Relaxed point defects in Sb2F7 (P21/m)

Each is one defect in a periodic cell, named by the atoms that it adds and removes. Nearby atoms may have rearranged, and its site needn't be the most stable one. Unless it was free, the lattice is the bulk crystal's, which may come from another functional.

One interstitial Bi atom (BiF84Sb24, charge -3), loosely relaxed in r2SCAN+rVV10:
109
Lattice="0 10.7265 0 3.6727 0 10.6311 13.9921 0 -0.029" pbc="T T T"
F 0.288 6.467 0.071
F 5.576 6.208 0.179
F 10.251 6.174 0.411
F 1.118 9.708 0.37
F 6.053 9.901 0.369
F 10.279 9.94 0.526
F 2.451 7.564 0.557
Sb 2.984 2.758 0.749
Sb 7.754 2.794 0.692
F 7.423 7.758 0.674
Sb 12.323 2.642 0.929
F 11.884 7.932 0.943
F 1.287 3.714 0.999
F 1.845 1.185 1.493
F 6.43 1.461 1.516
F 6.376 4.09 1.5
F 10.769 4.027 1.731
F 11.024 1.332 1.838
Sb 0.894 6.164 1.906
F 5.135 8.098 2.046
Sb 6.076 6.285 2.067
F 4.264 0.189 2.243
F 13.06 5.498 2.18
F 4.194 5.56 2.201
F 14.197 7.946 2.242
F 9.66 8.128 2.329
F 8.654 5.475 2.371
Sb 10.533 5.972 2.377
F 8.783 0.004 2.525
Sb 10.579 10.012 2.467
Sb 1.561 10.116 2.516
Sb 6.089 10.292 2.534
F 13.725 10.709 2.496
F 2.978 3.288 3.013
F 8.352 2.729 3.447
F 2.41 7.202 3.531
F 12.871 2.792 3.695
F 7.376 8.13 3.926
F 1.924 0.606 4.034
F 6.21 1.191 4.012
F 11.983 8.114 4.024
Bi 3.222 5.212 4.298
F 10.471 1.375 4.446
F 5.267 3.942 4.364
F 10.412 4.125 4.431
F 5.06 9.69 4.424
F 15.076 4.454 4.499
F 4.805 6.974 4.593
F 9.481 6.725 4.768
F 14.085 6.686 4.765
F 9.546 9.421 4.827
Sb 4.525 2.072 4.926
F 14.263 9.34 4.866
Sb 9.309 2.722 5.072
Sb 14.127 2.65 5.212
Sb 3.576 8.47 5.439
Sb 8.397 8.077 5.525
Sb 13.068 8.04 5.573
F 8.118 4.039 5.746
F 8.227 1.358 5.826
F 3.346 3.665 6.043
F 12.957 4.004 6.033
F 12.761 1.353 6.2
F 2.882 6.617 6.194
F 7.254 6.699 6.165
F 11.908 6.697 6.268
F 7.324 9.421 6.287
F 12.003 9.403 6.341
F 5.706 2.334 6.43
F 3.474 0.883 6.458
F 10.285 2.775 6.706
F 4.891 8.365 6.846
F 14.109 7.95 7.143
F 9.454 8.007 7.089
F 16.458 9.384 7.154
F 15.037 2.876 7.269
Sb 6.925 4.869 8.011
Sb 11.871 0.802 8.098
Sb 16.462 4.437 8.107
Sb 11.772 4.832 8.079
F 9.026 0.089 8.17
F 8.786 5.354 8.198
F 13.644 0.071 8.321
Sb 16.477 0.452 8.253
Sb 7.21 0.801 8.314
F 7.9 2.707 8.265
F 4.373 5.062 8.3
F 13.588 5.412 8.287
F 12.491 2.773 8.411
F 3.314 2.674 8.482
F 6.56 6.761 8.711
F 4.325 10.644 8.657
F 11.271 6.808 8.872
F 15.938 6.858 9.083
F 11.514 9.323 9.094
F 6.819 9.298 9.239
Sb 5.154 8.265 9.582
F 16.072 9.411 9.599
F 5.72 2.243 9.689
Sb 9.986 8.25 9.71
F 10.152 2.763 9.869
Sb 14.605 8.038 9.858
F 6.9 4.583 9.984
F 16.408 4.352 10.134
F 11.852 4.642 10.085
F 7.695 0.869 10.219
F 11.984 0.987 10.156
F 14.621 2.566 10.204
F 16.694 1.042 10.458

One interstitial Bi atom (BiF84Sb24, charge -1), relaxed in r2SCAN+rVV10:
109
Lattice="0 10.7265 0 3.6727 0 10.6311 13.9921 0 -0.029" pbc="T T T"
F 0.452 6.425 0.086
F 5.489 6.323 0.216
F 10.143 6.277 0.322
F 5.993 9.872 0.352
F 10.342 9.847 0.492
F 1.361 9.873 0.498
F 2.566 7.612 0.561
F 7.399 7.772 0.68
Sb 2.945 2.777 0.82
Sb 7.666 2.781 0.801
Sb 12.316 2.668 0.853
F 11.95 7.793 0.905
F 1.346 3.943 1.069
F 6.292 1.513 1.538
F 6.311 4.142 1.48
F 10.785 4.066 1.523
F 10.936 1.36 1.643
F 1.684 1.372 1.715
Sb 1.025 6.204 1.921
Sb 6.117 6.337 2.074
F 14.371 8.113 2.142
F 13.215 5.56 2.21
F 5.152 8.164 2.153
F 4.157 0.114 2.321
F 8.649 5.501 2.315
F 4.217 5.641 2.289
Sb 10.517 6.036 2.274
F 9.71 8.116 2.31
Sb 1.347 10.113 2.441
Sb 10.547 10.069 2.45
F 8.738 10.718 2.413
F 13.507 10.656 2.374
Sb 5.99 10.25 2.629
F 3.026 3.381 3.031
F 8.192 2.751 3.491
F 12.888 2.59 3.594
F 2.554 7.46 3.651
F 7.396 8.113 3.924
F 12.063 8.049 3.953
F 6.055 1.221 4.105
F 10.37 1.354 4.311
F 10.363 4.062 4.313
Bi 3.243 5.293 4.319
F 15.107 1.332 4.431
F 5.186 4.091 4.437
F 5.127 9.608 4.437
F 14.961 4.044 4.501
F 14.161 6.582 4.67
F 9.535 6.728 4.702
F 4.811 6.875 4.754
F 14.321 9.245 4.804
F 9.558 9.429 4.763
Sb 4.451 2.15 5.025
Sb 9.264 2.705 5.045
Sb 13.902 2.605 5.174
Sb 13.127 7.932 5.517
Sb 8.457 8.062 5.504
Sb 3.582 8.451 5.572
F 8.192 1.359 5.837
F 8.153 4.054 5.808
F 12.835 1.212 5.891
F 12.77 3.929 5.909
F 3.308 3.82 6.106
F 11.967 6.591 6.203
F 7.354 6.679 6.189
F 2.802 6.647 6.264
F 12.093 9.295 6.315
F 7.377 9.39 6.293
F 3.576 0.768 6.467
F 5.667 2.435 6.491
F 10.321 2.71 6.622
F 14.943 2.577 6.754
F 9.56 8.017 7.036
F 4.926 8.25 7.001
F 14.201 7.79 7.056
F 16.44 9.312 7.284
Sb 7.013 4.745 8.014
F 9.042 0.116 8.215
Sb 16.447 4.543 8.199
Sb 11.684 4.848 8.19
F 8.831 5.328 8.224
F 13.678 0.095 8.305
Sb 16.556 0.4 8.34
Sb 11.862 0.742 8.253
Sb 7.207 0.761 8.331
F 7.886 2.732 8.29
F 4.278 5.199 8.297
F 13.539 5.328 8.255
F 3.24 2.721 8.447
F 12.527 2.697 8.353
F 6.569 6.758 8.728
F 4.41 10.6 8.704
F 11.311 6.784 8.896
F 16.031 6.789 9.05
F 11.548 9.34 9.116
F 6.903 9.284 9.159
Sb 5.295 8.163 9.503
Sb 9.963 8.288 9.716
F 16.237 9.392 9.717
F 5.631 2.296 9.79
Sb 14.707 8.048 9.816
F 10.204 2.709 9.855
F 14.8 2.601 9.963
F 6.981 4.565 9.997
F 7.624 0.86 10.236
F 12.011 0.916 10.222
F 16.52 4.456 10.199
F 11.849 4.619 10.159
F 16.805 1.04 10.455

One interstitial Bi atom (BiF84Sb24, charge +1), loosely relaxed in r2SCAN+rVV10:
109
Lattice="0 10.7265 0 3.6727 0 10.6311 13.9921 0 -0.029" pbc="T T T"
F 0.617 9.664 0.198
F 5.739 9.884 0.201
F 5.839 6.17 0.353
F 10.356 6.292 0.369
F 10.376 9.89 0.386
F 1.289 6.078 0.463
F 7.461 8.146 0.692
F 12.133 8.092 0.67
Sb 3.029 2.54 0.823
Sb 12.283 2.752 0.84
F 2.604 8.28 0.783
Sb 7.673 2.669 0.863
F 10.872 4.035 1.531
F 1.721 1.155 1.56
F 6.282 1.322 1.555
F 10.903 1.402 1.581
F 1.602 3.836 1.668
F 6.294 3.959 1.723
F 5.102 8.039 2.116
Sb 0.941 9.71 2.115
F 4.103 10.472 2.094
F 13.395 5.223 2.227
F 14.262 7.805 2.153
F 9.742 8.063 2.228
Sb 6.048 9.956 2.164
F 13.169 10.481 2.19
F 8.658 10.708 2.234
F 8.682 5.48 2.279
Sb 10.507 6.097 2.34
F 4.156 5.363 2.366
Sb 1.238 5.762 2.427
Sb 5.984 6.032 2.353
Sb 10.499 10.127 2.365
F 3.244 2.425 3.402
F 12.761 2.623 3.576
F 7.99 2.762 3.676
F 2.555 8.031 3.997
F 11.902 8.049 3.976
F 5.351 0.76 4.061
F 7.214 8.056 4.053
Bi 3.238 0.458 4.178
F 10.232 1.322 4.259
F 10.309 4.025 4.263
F 14.957 4.014 4.296
F 14.925 1.312 4.404
F 6.229 4.822 4.548
F 14.127 9.339 4.592
F 4.68 6.626 4.748
F 9.418 6.73 4.714
F 14.053 6.658 4.706
F 9.41 9.439 4.694
F 4.732 9.245 4.762
Sb 5.107 3.273 5.049
Sb 9.251 2.705 5.095
Sb 13.834 2.724 5.118
Sb 8.384 8.089 5.549
Sb 13.035 8.054 5.498
Sb 3.615 7.916 5.575
F 8.117 1.401 5.901
F 12.79 1.364 5.92
F 12.762 4.094 5.855
F 3.722 4.336 5.915
F 3.525 1.488 6.017
F 8.298 4.077 6.017
F 2.634 9.44 6.207
F 12.005 9.461 6.238
F 2.439 6.675 6.344
F 7.299 9.448 6.323
F 11.974 6.747 6.359
F 7.349 6.775 6.434
F 10.397 2.63 6.599
F 14.961 2.762 6.637
F 5.845 3.018 6.841
F 9.578 8.13 7.016
F 14.21 8.133 6.977
F 4.704 7.965 7.108
F 8.928 0.03 8.229
Sb 7.101 0.619 8.161
Sb 11.79 0.641 8.213
Sb 16.474 0.767 8.249
Sb 11.859 4.697 8.248
Sb 16.537 4.757 8.209
F 4.292 0.114 8.288
F 13.634 0.105 8.291
F 12.544 2.669 8.346
Sb 7.295 4.668 8.291
F 13.708 5.236 8.308
F 3.259 2.747 8.393
F 7.916 2.682 8.403
F 9.146 5.22 8.42
F 4.373 5.361 8.4
F 16.123 6.798 9.013
F 11.446 9.323 8.975
F 6.622 9.351 8.977
F 16.079 9.418 8.986
F 11.56 6.735 9.097
F 7.01 6.807 9.284
Sb 5.392 7.883 9.705
Sb 10.069 7.978 9.685
Sb 14.703 8.107 9.712
F 14.833 2.69 9.895
F 5.477 2.609 9.961
F 10.15 2.726 9.983
F 7.288 0.81 10.141
F 11.93 0.881 10.196
F 16.656 0.952 10.21
F 11.987 4.455 10.228
F 16.608 4.527 10.196
F 7.323 4.412 10.271

One interstitial Bi atom (BiF84Sb24, charge +3), loosely relaxed in r2SCAN+rVV10:
109
Lattice="0 10.7265 0 3.6727 0 10.6311 13.9921 0 -0.029" pbc="T T T"
F 0.55 9.621 0.153
F 5.718 9.907 0.197
F 5.954 6.171 0.349
F 10.276 6.358 0.352
F 10.371 9.94 0.413
F 1.335 5.986 0.474
Sb 3.251 2.61 0.726
F 12.075 8.125 0.68
F 7.45 8.288 0.689
Sb 7.675 2.65 0.819
F 2.481 8.245 0.832
Sb 12.251 2.83 0.913
F 10.749 4.046 1.488
F 6.391 1.254 1.611
F 10.933 1.425 1.63
F 6.218 3.908 1.625
F 1.816 3.792 1.76
F 2.17 1.183 1.962
F 14.174 7.722 2.126
F 5.214 7.992 2.093
Sb 0.853 9.546 2.056
Sb 6.343 9.812 2.058
F 13.484 5.095 2.239
F 4.061 5.433 2.188
F 13.129 10.394 2.176
F 8.683 10.717 2.246
F 8.603 5.564 2.252
Sb 5.937 5.942 2.309
Sb 10.449 6.125 2.318
F 9.72 8.107 2.26
F 4.366 10.532 2.299
Sb 10.539 10.14 2.4
Sb 1.314 5.668 2.451
F 12.806 2.586 3.558
F 8.008 2.684 3.6
F 3.48 2.636 3.688
Bi 3.002 0.282 3.905
F 2.788 8.305 3.914
F 7.283 8.024 4.048
F 11.966 8.002 3.969
F 10.248 1.303 4.295
F 10.249 4.014 4.26
F 15.001 3.967 4.299
F 5.727 4.105 4.34
F 14.96 1.301 4.442
F 5.434 1.343 4.521
F 14.208 9.291 4.501
F 14.15 6.647 4.71
F 4.83 6.741 4.732
F 9.489 6.688 4.708
F 9.461 9.411 4.736
F 4.852 9.486 4.767
Sb 9.196 2.672 5.068
Sb 13.822 2.728 5.132
Sb 4.625 2.911 5.247
Sb 13.11 8.038 5.484
Sb 3.79 8.072 5.548
Sb 8.451 8.033 5.55
F 12.754 4.119 5.814
F 8.092 1.354 5.901
F 12.769 1.369 5.913
F 8.128 4.025 5.932
F 3.505 4.281 5.853
F 3.385 1.596 5.96
F 2.722 9.568 6.118
F 2.6 6.814 6.246
F 12.095 9.468 6.188
F 7.394 6.698 6.391
F 12.052 6.751 6.378
F 7.357 9.361 6.37
F 10.303 2.686 6.607
F 14.93 2.776 6.658
F 5.64 2.82 6.813
F 14.3 8.15 6.946
F 9.622 8.022 7.045
F 4.848 8.133 7.1
Sb 7.269 4.643 8.142
Sb 7.101 0.498 8.16
Sb 11.776 0.696 8.172
Sb 11.839 4.746 8.2
F 8.924 10.64 8.246
F 13.607 0.12 8.267
F 4.222 0.273 8.264
F 7.826 2.653 8.338
F 12.507 2.7 8.31
Sb 16.408 4.874 8.281
F 9.098 5.177 8.347
F 13.696 5.255 8.332
Sb 16.385 0.87 8.438
F 3.215 2.88 8.434
F 4.282 5.438 8.388
F 11.408 9.341 8.934
F 16.086 6.907 8.992
F 16.022 9.519 9.048
F 11.538 6.79 9.085
F 6.573 9.304 9.052
F 6.977 6.75 9.236
Sb 10.047 8.03 9.608
Sb 5.34 7.774 9.686
Sb 14.627 8.186 9.728
F 14.891 2.629 9.894
F 10.091 2.611 9.979
F 7.331 0.81 10.144
F 11.937 0.877 10.167
F 5.449 2.48 10.156
F 7.261 4.376 10.162
F 11.893 4.466 10.169
F 16.47 4.669 10.247
F 16.769 1.016 10.36

One interstitial Bi atom (BiF84Sb24, charge -2, atomic moments summing to 0.9 μB), loosely relaxed in r2SCAN+rVV10:
109
Lattice="0 10.7265 0 3.6727 0 10.6311 13.9921 0 -0.029" pbc="T T T"
F 0.432 6.462 0.135
F 5.494 6.265 0.206
F 10.145 6.262 0.336
F 6.012 9.848 0.355
F 10.341 9.869 0.494
F 2.594 7.607 0.591
F 1.372 9.849 0.563
Sb 7.696 2.75 0.725
F 7.409 7.737 0.678
Sb 2.96 2.81 0.804
Sb 12.333 2.659 0.883
F 11.94 7.794 0.928
F 1.346 3.926 1.076
F 6.321 1.487 1.506
F 6.346 4.121 1.456
F 10.785 4.072 1.551
F 1.69 1.377 1.662
F 10.933 1.371 1.674
Sb 0.969 6.23 1.99
Sb 6.083 6.284 2.07
F 5.143 8.129 2.124
F 13.155 5.562 2.229
F 14.327 8.089 2.216
F 4.168 0.138 2.265
F 8.638 5.495 2.326
F 4.189 5.593 2.268
Sb 10.506 6.023 2.287
F 9.699 8.134 2.313
F 8.737 0.006 2.415
Sb 10.546 10.075 2.447
F 13.493 10.684 2.364
Sb 1.355 10.239 2.546
Sb 5.992 10.235 2.576
F 3.032 3.316 3.03
F 8.223 2.762 3.464
F 12.789 2.672 3.58
F 2.54 7.407 3.663
F 7.37 8.121 3.92
F 12.009 8.096 3.976
F 6.073 1.227 4.068
F 15.181 1.074 4.221
F 10.371 1.36 4.328
F 10.37 4.09 4.346
Bi 3.212 5.245 4.333
F 5.214 4 4.393
F 5.08 9.619 4.385
F 15.055 4.26 4.526
F 14.117 6.643 4.665
F 9.504 6.743 4.715
F 4.81 6.891 4.766
F 14.26 9.299 4.839
F 9.529 9.445 4.773
Sb 4.484 2.121 5.004
Sb 9.263 2.72 5.038
Sb 13.976 2.604 5.15
Sb 13.081 7.97 5.53
Sb 8.421 8.08 5.502
Sb 3.577 8.418 5.56
F 8.178 1.371 5.813
F 8.129 4.06 5.78
F 12.797 1.222 6.034
F 12.837 3.966 6.03
F 3.378 3.824 6.127
F 11.936 6.611 6.205
F 7.321 6.692 6.184
F 2.779 6.623 6.259
F 12.03 9.309 6.346
F 7.332 9.41 6.275
F 3.612 0.725 6.51
F 5.687 2.404 6.474
F 10.299 2.72 6.631
F 15.083 2.513 6.823
F 9.507 8.037 7.044
F 4.895 8.27 7
F 14.16 7.825 7.065
F 16.423 9.308 7.304
Sb 6.984 4.797 8.006
Sb 11.902 0.744 8.135
Sb 11.76 4.806 8.096
F 9.043 0.13 8.165
Sb 16.455 4.484 8.19
F 8.811 5.35 8.195
F 13.694 0.047 8.299
Sb 16.56 0.39 8.32
Sb 7.219 0.783 8.323
F 7.881 2.748 8.269
F 12.552 2.699 8.337
F 4.276 5.187 8.303
F 13.583 5.374 8.257
F 3.287 2.697 8.46
F 6.548 6.772 8.734
F 4.413 10.608 8.75
F 11.301 6.764 8.884
F 16.035 6.788 9.068
F 11.563 9.308 9.11
F 6.914 9.299 9.182
Sb 5.299 8.215 9.598
Sb 10.002 8.248 9.703
F 16.252 9.372 9.741
F 5.643 2.312 9.784
F 10.183 2.714 9.825
Sb 14.722 8.043 9.826
F 14.793 2.619 10.004
F 6.954 4.585 9.986
F 11.899 4.561 10.089
F 7.663 0.885 10.22
F 12.014 0.942 10.151
F 16.555 4.43 10.193
F 16.776 1.04 10.48

One interstitial Bi atom (BiF84Sb24, atomic moments summing to 0.9 μB), loosely relaxed in r2SCAN+rVV10:
109
Lattice="0 10.7265 0 3.6727 0 10.6311 13.9921 0 -0.029" pbc="T T T"
F 5.529 6.269 0.195
F 0.486 6.434 0.15
F 10.193 6.194 0.349
F 10.411 9.822 0.426
F 5.942 9.921 0.377
F 1.371 9.936 0.516
F 2.586 7.652 0.662
F 7.373 7.798 0.687
Sb 2.94 2.805 0.789
Sb 7.681 2.794 0.8
F 11.989 7.808 0.826
Sb 12.284 2.626 0.858
F 1.449 4.123 1.169
F 6.295 4.095 1.508
F 10.869 1.35 1.601
F 6.32 1.467 1.606
F 10.873 4.013 1.566
F 1.614 1.467 1.696
Sb 1.029 6.26 1.993
Sb 6.1 6.312 2.077
F 5.114 8.116 2.118
F 13.245 5.56 2.237
F 14.376 8.193 2.179
F 13.449 0.012 2.322
F 4.154 0.131 2.279
F 8.676 5.449 2.32
F 4.196 5.622 2.281
Sb 10.529 6.024 2.309
F 9.716 8.069 2.26
F 8.693 10.636 2.305
Sb 10.525 10.04 2.397
Sb 5.993 10.237 2.448
Sb 1.293 10.213 2.467
F 3.025 3.311 3.141
F 8.146 2.719 3.519
F 12.875 2.666 3.583
F 2.631 7.845 3.99
F 7.341 8.104 3.968
F 12.019 8.069 3.961
F 6.161 1.018 4.21
F 10.347 1.356 4.282
F 10.339 4.063 4.297
Bi 3.269 5.136 4.334
F 15.088 1.377 4.409
F 5.216 4.134 4.406
F 14.948 4.089 4.526
F 4.828 9.591 4.559
F 9.528 6.74 4.705
F 14.199 6.697 4.652
F 9.522 9.438 4.724
F 4.899 6.791 4.755
F 14.202 9.38 4.764
Sb 4.574 2.038 4.998
Sb 9.259 2.703 5.047
Sb 13.88 2.636 5.17
Sb 13.113 8.003 5.51
Sb 8.454 8.075 5.51
Sb 3.748 8.272 5.641
F 8.15 4.047 5.821
F 12.8 1.248 5.869
F 8.233 1.346 5.895
F 12.763 3.966 5.924
F 3.316 3.739 6.055
F 12.015 6.618 6.207
F 2.879 6.53 6.339
F 7.378 6.697 6.252
F 12.043 9.319 6.344
F 7.377 9.403 6.313
F 3.678 0.845 6.439
F 5.749 2.47 6.468
F 10.345 2.725 6.607
F 14.918 2.579 6.753
F 2.466 9.336 6.794
F 14.215 7.903 7.041
F 9.578 8.062 7.036
F 5.046 8.151 7.149
Sb 7.044 4.775 8.033
Sb 16.436 4.544 8.241
Sb 11.699 4.797 8.151
F 8.872 5.337 8.218
F 9.048 0.125 8.258
F 13.667 0.113 8.3
Sb 16.541 0.506 8.298
Sb 11.843 0.721 8.251
Sb 7.221 0.765 8.273
F 7.874 2.733 8.278
F 4.284 5.128 8.321
F 13.541 5.32 8.272
F 12.492 2.724 8.354
F 3.203 2.594 8.455
F 4.362 10.612 8.664
F 6.604 6.753 8.857
F 11.291 6.801 8.901
F 15.989 6.652 9.027
F 11.516 9.349 9.125
F 6.925 9.314 9.201
F 16.189 9.237 9.361
Sb 5.326 8.191 9.586
Sb 9.968 8.207 9.675
F 5.534 2.435 9.83
Sb 14.665 7.977 9.776
F 14.793 2.649 9.942
F 10.167 2.667 9.902
F 7.088 4.535 10.018
F 11.8 4.6 10.142
F 7.532 0.945 10.21
F 12.019 0.923 10.218
F 16.594 4.399 10.222
F 16.628 0.887 10.347

One interstitial Bi atom (BiF84Sb24, charge +2, atomic moments summing to 0.9 μB), loosely relaxed in r2SCAN+rVV10:
109
Lattice="0 10.7265 0 3.6727 0 10.6311 13.9921 0 -0.029" pbc="T T T"
F 0.637 9.67 0.198
F 5.692 9.867 0.17
F 5.93 6.163 0.318
F 10.271 6.343 0.345
F 10.437 9.946 0.414
F 1.306 6.015 0.474
F 12.107 8.075 0.665
F 7.429 8.246 0.682
Sb 3.203 2.616 0.811
Sb 7.702 2.614 0.808
F 2.551 8.226 0.815
Sb 12.265 2.83 0.88
F 6.359 1.27 1.546
F 10.778 4.047 1.494
F 10.948 1.434 1.645
F 6.27 3.919 1.582
F 1.735 3.809 1.747
F 2.131 1.209 1.943
F 14.215 7.759 2.139
F 5.174 8.01 2.087
Sb 0.917 9.604 2.121
Sb 6.25 9.799 2.05
F 8.703 0.001 2.23
F 13.443 5.159 2.238
F 4.074 5.413 2.166
F 9.741 8.111 2.235
F 13.173 10.43 2.192
F 4.317 10.51 2.245
F 8.624 5.55 2.262
Sb 5.948 5.908 2.311
Sb 10.463 6.132 2.31
Sb 1.281 5.713 2.449
Sb 10.55 10.16 2.4
F 12.81 2.587 3.56
F 7.974 2.677 3.602
F 3.46 2.69 3.693
F 2.685 8.117 3.933
Bi 3.192 0.466 4.033
F 7.264 8.027 4.024
F 11.94 8.004 3.967
F 10.224 4.014 4.247
F 5.777 4.41 4.175
F 10.226 1.304 4.294
F 14.971 3.994 4.32
F 5.316 1.134 4.355
F 14.983 1.316 4.454
F 14.165 9.303 4.541
F 14.118 6.644 4.712
F 9.466 6.703 4.7
F 4.807 9.389 4.704
F 9.441 9.417 4.717
F 4.799 6.692 4.761
Sb 9.176 2.677 5.063
Sb 13.828 2.716 5.135
Sb 4.838 3.037 5.274
Sb 3.726 8.02 5.531
Sb 8.42 8.048 5.535
Sb 13.075 8.033 5.489
F 12.727 4.08 5.829
F 12.777 1.346 5.908
F 8.056 1.371 5.895
F 8.101 4.024 5.918
F 3.455 1.624 5.996
F 3.56 4.31 5.971
F 2.704 9.555 6.089
F 12.046 9.451 6.204
F 2.552 6.789 6.308
F 7.334 9.385 6.345
F 7.361 6.714 6.371
F 12.015 6.734 6.361
F 10.286 2.681 6.598
F 14.92 2.774 6.676
F 5.686 2.831 7.042
F 9.59 8.045 7.028
F 14.255 8.137 6.96
F 4.793 8.127 7.077
Sb 7.109 0.572 8.205
Sb 11.775 0.643 8.171
Sb 7.261 4.645 8.197
Sb 11.844 4.69 8.215
Sb 16.443 4.837 8.231
F 8.934 10.712 8.242
F 13.612 0.086 8.265
F 4.26 0.236 8.285
F 12.524 2.663 8.313
F 9.097 5.207 8.341
F 13.693 5.231 8.286
Sb 16.427 0.848 8.386
F 7.892 2.672 8.38
F 4.299 5.422 8.419
F 3.222 2.846 8.477
F 11.398 9.312 8.927
F 16.077 6.876 8.974
F 6.603 9.33 9.045
F 16.058 9.483 9.026
F 11.545 6.754 9.084
F 6.97 6.771 9.238
Sb 10.039 7.969 9.615
Sb 5.355 7.834 9.702
Sb 14.655 8.167 9.719
F 10.166 2.64 9.927
F 14.858 2.618 9.903
F 7.344 0.833 10.19
F 11.936 0.831 10.165
F 5.469 2.503 10.151
F 7.288 4.395 10.197
F 11.969 4.449 10.185
F 16.45 4.641 10.222
F 16.74 0.991 10.323
